Relaxed point defects in Y3Co2Ga9 (Immm)

Each is one defect in a periodic cell, named by the atoms that it adds and removes. Nearby atoms may have rearranged, and its site needn't be the most stable one. Unless it was free, the lattice is the bulk crystal's, which may come from another functional.

One Y vacancy (Co12Ga54Y17), relaxed in r2SCAN:
83
Lattice="-6.2457 -4.7075 -6.1171 0 -9.4151 -12.2343 0 -28.2547 -12.2271" pbc="T T T"
Ga -2.049 -38.947 -26.164
Co -2.13 -34.551 -24.449
Ga -4.183 -32.968 -24.426
Ga 0 -35.012 -22.88
Ga -4.156 -35.003 -22.798
Ga -4.175 -30.924 -22.836
Y -2.1 -32.952 -22.033
Y -4.172 -28.252 -20.735
Ga 0 -34.259 -20.231
Ga 0 -31.635 -20.203
Ga -4.162 -24.836 -20.202
Ga -4.156 -22.238 -20.212
Ga -4.196 -34.24 -20.047
Ga -4.2 -31.684 -20.036
Ga -2.098 -30.285 -19.944
Ga -2.085 -26.218 -19.928
Co -4.165 -20.527 -18.353
Co 0 -29.951 -18.316
Co -4.115 -29.844 -18.332
Ga -2.062 -28.261 -18.309
Co -4.165 -26.558 -18.342
Co 0 -26.576 -18.331
Y -2.081 -23.542 -18.348
Ga -2.085 -20.867 -16.768
Ga -2.098 -16.8 -16.752
Ga -2.089 -30.296 -16.681
Ga -2.07 -26.216 -16.719
Ga -4.2 -15.401 -16.66
Ga -4.156 -24.846 -16.483
Ga 0 -24.831 -16.475
Ga -4.162 -22.249 -16.493
Ga 0 -22.237 -16.51
Y -4.172 -18.833 -15.96
Y 0 -18.835 -15.964
Y -4.145 -28.244 -15.916
Y 0 -28.247 -15.844
Y -2.1 -14.133 -14.662
Y -2.073 -23.545 -14.618
Ga -2.084 -20.128 -14.085
Ga -2.09 -17.531 -14.095
Ga -2.046 -26.976 -13.918
Ga -4.175 -16.161 -13.859
Ga -4.156 -12.081 -13.897
Ga -4.148 -25.577 -13.827
Ga 0 -25.602 -13.785
Ga -4.16 -21.511 -13.81
Ga 0 -21.499 -13.825
Ga 0 -16.163 -13.839
Ga -4.184 -14.116 -12.269
Ga 0 -23.544 -12.214
Co -2.081 -21.85 -12.225
Y -4.164 -18.835 -12.23
Y 0 -18.835 -12.23
Co -2.081 -15.82 -12.236
Ga 0 -14.125 -12.247
Co -2.13 -12.534 -12.246
Y -4.241 -9.415 -12.234
Ga -4.16 -16.159 -10.651
Ga 0 -12.067 -10.676
Ga 0 -21.507 -10.621
Ga 0 -16.171 -10.636
Ga -4.148 -12.092 -10.634
Ga -2.046 -10.693 -10.543
Ga -2.049 -8.138 -10.532
Ga -2.09 -20.139 -10.366
Ga -2.084 -17.541 -10.376
Y -2.073 -14.125 -9.843
Y 0 -9.423 -8.617
Y 0 -18.835 -8.497
Y -4.145 -9.426 -8.545
Ga 0 -15.433 -7.951
Ga 0 -12.838 -7.986
Ga -2.089 -7.374 -7.78
Ga -2.07 -11.453 -7.742
Ga -2.062 -9.409 -6.152
Co 0 -11.094 -6.13
Co -4.115 -7.826 -6.129
Co 0 -7.719 -6.145
Y -2.004 -4.708 -6.117
Ga -4.196 -3.43 -4.414
Ga 0 -6.034 -4.258
Ga 0 -3.411 -4.23
Ga 0 -2.658 -1.581

One Co vacancy (Co11Ga54Y18, net moment 0.7 μB), relaxed in r2SCAN:
83
Lattice="-6.2457 -4.7075 -6.1171 0 -9.4151 -12.2343 0 -28.2547 -12.2271" pbc="T T T"
Ga -2.057 -38.946 -26.329
Y -4.116 -37.641 -24.454
Co -2.097 -34.673 -24.463
Ga -4.163 -32.973 -24.47
Ga -4.159 -30.925 -22.881
Ga -4.177 -35.003 -22.85
Ga 0 -34.992 -22.832
Y -2.074 -32.962 -22.077
Y -4.162 -28.27 -20.744
Ga -4.189 -34.238 -20.212
Ga -4.166 -31.657 -20.22
Ga 0 -31.702 -20.196
Ga -4.18 -24.832 -20.222
Ga -4.159 -22.249 -20.184
Ga 0 -34.307 -20.131
Ga -2.069 -30.303 -19.962
Ga -2.091 -26.215 -19.956
Ga -2.083 -28.266 -18.353
Co -4.159 -26.568 -18.365
Co 0 -26.562 -18.36
Y -2.129 -32.934 -18.336
Co -4.149 -29.965 -18.346
Co 0 -29.97 -18.347
Y -2.086 -23.544 -18.35
Co -4.167 -20.538 -18.337
Ga -2.086 -26.217 -16.764
Ga -2.077 -20.876 -16.761
Ga -2.069 -30.296 -16.732
Ga -2.126 -16.763 -16.712
Ga -4.171 -24.85 -16.503
Ga 0 -24.843 -16.509
Ga -4.161 -22.259 -16.491
Ga 0 -22.256 -16.487
Ga -4.199 -15.39 -16.44
Y -4.172 -28.255 -15.96
Y 0 -28.237 -15.968
Y -4.166 -18.836 -15.951
Y 0 -18.784 -16.029
Y -2.084 -23.562 -14.627
Y -2.07 -14.118 -14.609
Ga -2.079 -26.95 -14.103
Ga -2.066 -20.124 -14.104
Ga -2.087 -17.542 -14.067
Ga 0 -16.159 -13.85
Ga -4.176 -25.595 -13.845
Ga 0 -25.587 -13.84
Ga -4.155 -21.508 -13.838
Ga 0 -21.519 -13.834
Ga -4.173 -16.156 -13.802
Ga -4.125 -12.051 -13.836
Ga 0 -23.566 -12.235
Co -2.087 -21.86 -12.248
Y -4.16 -18.837 -12.233
Y 0 -18.828 -12.242
Co -2.079 -15.83 -12.219
Ga -4.081 -14.115 -12.22
Ga 0 -14.129 -12.222
Co -2.076 -12.384 -12.218
Y 0 -9.404 -12.218
Ga 0 -21.517 -10.656
Ga -4.169 -16.169 -10.644
Ga 0 -16.173 -10.627
Ga -4.12 -12.055 -10.595
Ga 0 -12.088 -10.62
Ga -2.074 -20.142 -10.386
Ga -2.084 -17.552 -10.374
Ga -2.08 -8.111 -10.372
Ga -2.047 -10.682 -10.323
Y -2.08 -14.128 -9.834
Y 0 -18.844 -8.507
Y -4.176 -9.411 -8.492
Y 0 -9.345 -8.402
Ga 0 -15.428 -7.963
Ga 0 -12.833 -7.968
Ga -2.072 -11.448 -7.684
Ga -2.121 -7.344 -7.719
Co 0 -11.128 -6.099
Ga -2.165 -9.407 -6.102
Co -4.17 -7.677 -6.101
Ga 0 -6.06 -4.307
Ga -4.166 -3.403 -4.255
Ga 0 -3.445 -4.266
Ga 0 -2.663 -1.576

One Ga vacancy (Co12Ga53Y18, net moment 0.4 μB), relaxed in r2SCAN:
83
Lattice="-6.2457 -4.7075 -6.1171 0 -9.4151 -12.2343 0 -28.2547 -12.2271" pbc="T T T"
Ga -6.235 -39.71 -28.949
Ga -6.177 -38.98 -26.33
Ga -2.151 -38.98 -26.33
Co -2.08 -34.666 -24.451
Ga -4.164 -32.96 -24.463
Ga -4.164 -30.922 -22.862
Ga -4.164 -34.993 -22.847
Ga -6.177 -26.94 -22.596
Y -2.082 -32.95 -22.068
Y -4.164 -28.269 -20.734
Ga -4.164 -34.24 -20.181
Ga -4.164 -31.668 -20.176
Ga -0.001 -31.673 -20.196
Ga -4.164 -24.832 -20.216
Ga -4.164 -22.258 -20.241
Ga -6.235 -26.21 -19.977
Ga -2.092 -26.21 -19.977
Ga -6.235 -20.897 -19.972
Ga -2.082 -30.295 -19.94
Co -4.164 -26.562 -18.356
Co -0.001 -26.546 -18.358
Y -2.064 -23.534 -18.364
Co -4.164 -20.526 -18.353
Co -0.001 -29.959 -18.334
Co -4.164 -29.943 -18.336
Ga -6.241 -28.252 -18.346
Ga -2.086 -28.252 -18.346
Ga -2.082 -26.21 -16.752
Ga -2.092 -30.295 -16.715
Ga -2.081 -20.903 -16.749
Ga -6.235 -16.768 -16.727
Ga -2.092 -16.768 -16.727
Ga -4.164 -24.836 -16.516
Ga -0.001 -24.832 -16.496
Ga -4.164 -22.265 -16.511
Ga -4.164 -15.407 -16.459
Y -4.164 -28.235 -15.958
Y 0 -28.242 -15.951
Y -4.164 -18.847 -15.975
Y -0.016 -18.838 -15.995
Y -2.082 -23.555 -14.624
Y -2.066 -14.119 -14.587
Ga -2.081 -26.965 -14.079
Ga -2.081 -20.124 -14.099
Ga -6.182 -17.518 -14.125
Ga -2.145 -17.518 -14.125
Ga -4.164 -25.582 -13.83
Ga 0 -25.587 -13.823
Ga -4.164 -21.512 -13.845
Ga -4.164 -15.941 -13.574
Ga -4.164 -12.314 -13.545
Co -2.08 -21.839 -12.241
Y -4.164 -18.841 -12.242
Y -0.018 -18.826 -12.247
Co -1.989 -15.949 -12.24
Ga -0.015 -14.125 -12.232
Co -1.989 -12.301 -12.225
Y -4.164 -9.409 -12.223
Y -0.018 -9.424 -12.218
Ga -4.164 -15.936 -10.92
Ga -4.164 -12.309 -10.891
Ga 0 -21.502 -10.635
Ga -0.001 -16.196 -10.632
Ga -2.081 -20.124 -10.379
Ga -2.151 -17.525 -10.362
Ga -2.081 -8.126 -10.366
Ga -6.182 -10.732 -10.339
Ga -2.145 -10.732 -10.339
Y -2.066 -14.131 -9.877
Y 0 -18.847 -8.506
Y -4.164 -9.403 -8.49
Y -0.016 -9.412 -8.47
Ga -0.001 -15.417 -7.982
Ga -2.092 -11.482 -7.738
Ga -2.081 -7.347 -7.716
Co -0.093 -11.241 -6.123
Ga -2.066 -9.417 -6.115
Co -4.164 -7.724 -6.112
Co -0.093 -7.594 -6.108
Y -2.064 -4.716 -6.101
Ga -4.164 -3.418 -4.249
Ga -0.001 -3.418 -4.249
Ga -0.001 -2.639 -1.599
